Relaxed surfaces of ZrTiMn4 (F-43m)

Miller indices refer to the conventional cell with roughly a = 6.8 Å. A slab's termination, or an adsorbate's site, needn't be the most stable one. Unless it was free, the lattice is the bulk crystal's, which may come from another functional.

A (311) slab (20 Mn, 5 Ti and 5 Zr atoms, net moment 14.4 μB), relaxed in PBEsol with the first 11 atoms held:
30
Lattice="4.8032 0 0 -2.4016 7.9652 0 0 0 24.4734" pbc="T T F"
Mn 1.205 2.533 10.576
Mn 3.598 2.533 10.576
Mn 0 6.514 10.568
Ti 2.402 5.069 10.829
Mn 2.402 0.729 11.596
Zr 0 4.345 12.365
Mn 2.402 2.894 12.616
Mn -1.205 6.878 12.624
Mn 1.205 6.878 12.624
Ti 0 1.448 12.877
Mn 2.402 5.074 13.644
Mn 2.402 7.667 7.613
Zr 2.402 3.619 8.217
Mn 0 2.014 8.501
Mn -1.177 6.056 8.648
Mn 1.177 6.056 8.648
Ti 2.402 0.651 8.827
Mn 0 4.242 9.508
Zr 0 -0.001 10.36
Zr 2.402 0.75 14.372
Mn 1.193 3.306 14.687
Mn 3.611 3.306 14.687
Mn 2.402 7.233 14.667
Ti 0 5.814 14.89
Mn 0 1.53 15.693
Zr 2.402 5.138 16.505
Mn -1.179 7.699 16.634
Mn 1.179 7.699 16.634
Ti 2.402 2.195 16.819
Mn 0 3.716 16.776

A (311) slab (20 Mn, 5 Ti and 5 Zr atoms, net moment 15.3 μB), relaxed in PBEsol with the first 11 atoms held:
30
Lattice="4.8032 0 0 -2.4016 7.9652 0 0 0 24.4715" pbc="T T F"
Mn 2.402 5.074 10.827
Zr 2.402 0.724 11.596
Mn 2.402 7.238 11.847
Mn 1.196 3.257 11.855
Mn 3.607 3.257 11.855
Ti 0 5.793 12.108
Mn 0 1.454 12.875
Zr 2.402 5.069 13.644
Mn 0 3.618 13.896
Mn -1.196 7.602 13.903
Mn 1.196 7.602 13.903
Zr 2.402 7.947 7.457
Mn 0 6.358 7.688
Mn 1.183 2.46 7.851
Mn 3.62 2.46 7.851
Ti 2.402 5.079 8.176
Mn 2.402 0.643 8.763
Zr 0 4.318 9.58
Mn 2.402 2.881 9.803
Mn -1.195 6.87 9.788
Mn 1.195 6.87 9.788
Ti 0 1.399 10.047
Ti 2.402 2.169 14.137
Mn 0 5.886 14.99
Zr 0 1.531 15.749
Mn -1.18 4.124 15.875
Mn 1.18 4.124 15.875
Mn 2.402 0.143 15.984
Ti 2.402 6.488 16.111
Mn 2.402 2.524 16.808

A (111) slab (12 Mn, 3 Ti and 3 Zr atoms, net moment 11.8 μB), relaxed in PBEsol with the first 6 atoms held:
18
Lattice="4.8032 0 0 -2.4016 4.1597 0 0 0 25.2965" pbc="T T F"
Ti 0 0 11.422
Mn 2.402 1.387 11.907
Zr 0 2.773 12.402
Mn 1.196 0.691 13.875
Mn 3.607 0.691 13.875
Mn 2.402 2.778 13.875
Ti 2.402 1.387 7.648
Mn 0 2.773 7.901
Zr 0 0 8.513
Mn -1.189 2.087 9.969
Mn 1.189 2.087 9.969
Mn 0 4.146 9.969
Ti 0 2.773 15.35
Mn 0 0 15.826
Zr 2.402 1.387 16.394
Mn 0 1.401 17.732
Mn -1.188 3.459 17.732
Mn 1.188 3.459 17.732

A (100) slab (12 Mn, 3 Ti and 3 Zr atoms, net moment 8.5 μB), relaxed in PBEsol with the first 6 atoms held:
18
Lattice="4.8032 0 0 0 4.8032 0 0 0 24.3432" pbc="T T F"
Zr 2.402 2.402 10.896
Mn 0 1.196 11.742
Mn 0 3.607 11.742
Ti 2.402 0 12.595
Mn 1.205 2.402 13.447
Mn 3.598 2.402 13.447
Zr 0 0 7.596
Mn 2.402 1.29 8.401
Mn 2.402 3.513 8.401
Ti 0 2.402 9.276
Mn 1.207 0 10.035
Mn 3.596 0 10.035
Zr 0 0 14.278
Mn 2.402 1.289 15.217
Mn 2.402 3.514 15.217
Ti 0 2.402 15.97
Mn 1.161 0 16.741
Mn 3.642 0 16.741

A (110) slab (20 Mn, 5 Ti and 5 Zr atoms, net moment 15.8 μB), relaxed in PBEsol with the first 12 atoms held:
30
Lattice="4.8032 0 0 0 6.7928 0 0 0 25.8116" pbc="T T F"
Zr 0 0 11.107
Ti 2.402 1.698 11.107
Mn 1.196 4.242 11.107
Mn 3.607 4.242 11.107
Mn 0 2.55 12.303
Mn 2.402 5.947 12.312
Mn 1.205 0.846 13.508
Mn 3.598 0.846 13.508
Zr 2.402 3.396 13.508
Ti 0 5.095 13.508
Mn 0 2.55 14.714
Mn 2.402 5.947 14.705
Mn 0 2.62 7.414
Mn 2.402 5.894 7.421
Mn 1.182 0.829 8.746
Mn 3.621 0.829 8.746
Zr 2.402 3.346 8.672
Ti 0 5.135 8.754
Mn 0 2.56 9.865
Mn 2.402 5.932 9.854
Zr 0 0.005 15.872
Ti 2.402 1.718 15.923
Mn 1.203 4.216 15.922
Mn 3.6 4.216 15.922
Mn 0 2.548 17.206
Mn 2.402 5.895 17.181
Ti 0 5.094 18.117
Mn 1.215 0.815 18.176
Mn 3.588 0.815 18.176
Zr 2.402 3.371 18.356

A (211) slab (32 Mn, 8 Ti and 8 Zr atoms, net moment 19.1 μB), relaxed in PBEsol with the first 18 atoms held:
48
Lattice="4.8032 0 0 0 11.7654 0 0 0 25.4069" pbc="T T F"
Mn 1.196 10.293 10.974
Mn 3.607 10.293 10.974
Ti 0 0.98 11.665
Mn 2.402 2.449 11.66
Zr 0 3.922 11.665
Mn 0 8.339 11.665
Mn 1.205 6.371 12.361
Mn 3.598 6.371 12.361
Mn 0 10.293 13.046
Zr 2.402 0 13.051
Mn 2.402 4.417 13.051
Ti 2.402 8.824 13.051
Mn 1.196 2.449 13.747
Mn 3.607 2.449 13.747
Mn 0 0.496 14.438
Ti 0 4.902 14.438
Mn 2.402 6.371 14.433
Zr 0 7.844 14.438
Zr 2.402 4.022 7.448
Mn 0 2.426 7.471
Mn 2.402 8.482 7.641
Ti 2.402 1.119 7.735
Mn 1.243 6.372 8.284
Mn 3.56 6.372 8.284
Mn 0 4.439 8.854
Ti 0 8.709 8.936
Mn 2.402 10.292 8.885
Zr 0 11.73 8.88
Mn 1.189 2.479 9.594
Mn 3.614 2.479 9.594
Mn 2.402 0.494 10.295
Ti 2.402 4.882 10.264
Mn 0 6.352 10.312
Zr 2.402 7.825 10.325
Mn 1.214 10.303 15.14
Mn 3.589 10.303 15.14
Ti 2.402 0.979 15.784
Mn 0 2.458 15.797
Zr 2.402 3.959 15.894
Mn 2.402 8.388 15.904
Mn 1.199 6.452 16.475
Mn 3.604 6.452 16.475
Mn 0 4.535 17.144
Ti 0 8.797 17.087
Zr 0 11.742 17.243
Mn 2.402 10.331 17.302
Mn 1.184 2.375 17.761
Mn 3.619 2.375 17.761

A (331) slab (28 Mn, 7 Ti and 7 Zr atoms, net moment 15.7 μB), relaxed in PBEsol with the first 16 atoms held:
42
Lattice="4.8032 0 0 2.4016 10.4683 0 0 0 25.7174" pbc="T T F"
Mn 2.402 0.002 11.196
Mn 3.607 5.231 11.202
Mn 6 5.231 11.202
Ti 2.402 2.755 11.786
Mn 2.402 7.167 11.984
Zr 4.803 1.102 12.175
Mn 4.803 3.859 12.754
Mn 3.598 9.088 12.76
Mn 6.008 9.088 12.76
Ti 4.803 6.612 13.344
Mn 2.402 0.555 13.542
Zr 2.402 4.959 13.733
Mn 1.205 2.476 14.319
Mn 3.598 2.476 14.319
Mn 2.402 7.716 14.313
Ti 0 0 14.902
Zr 4.803 0.046 7.584
Mn 4.803 2.856 8.049
Mn 3.602 8.063 8.241
Mn 6.004 8.063 8.241
Ti 4.803 5.553 8.82
Mn 4.803 9.929 8.887
Zr 2.402 3.826 8.994
Mn 1.217 1.383 9.623
Mn 3.586 1.383 9.623
Mn 2.402 6.625 9.584
Ti 2.402 9.407 10.24
Mn 4.803 3.299 10.396
Zr 4.803 7.727 10.663
Mn 4.803 4.401 15.164
Zr 4.803 8.794 15.24
Mn 2.402 1.119 15.869
Mn 3.603 6.296 15.956
Mn 6.004 6.296 15.956
Ti 2.402 3.847 16.394
Mn 2.402 8.13 16.641
Zr 4.803 2.102 16.93
Mn 3.543 9.98 17.351
Mn 6.063 9.98 17.351
Mn 4.803 4.847 17.532
Ti 4.803 7.788 17.855
Mn 2.402 1.198 17.996
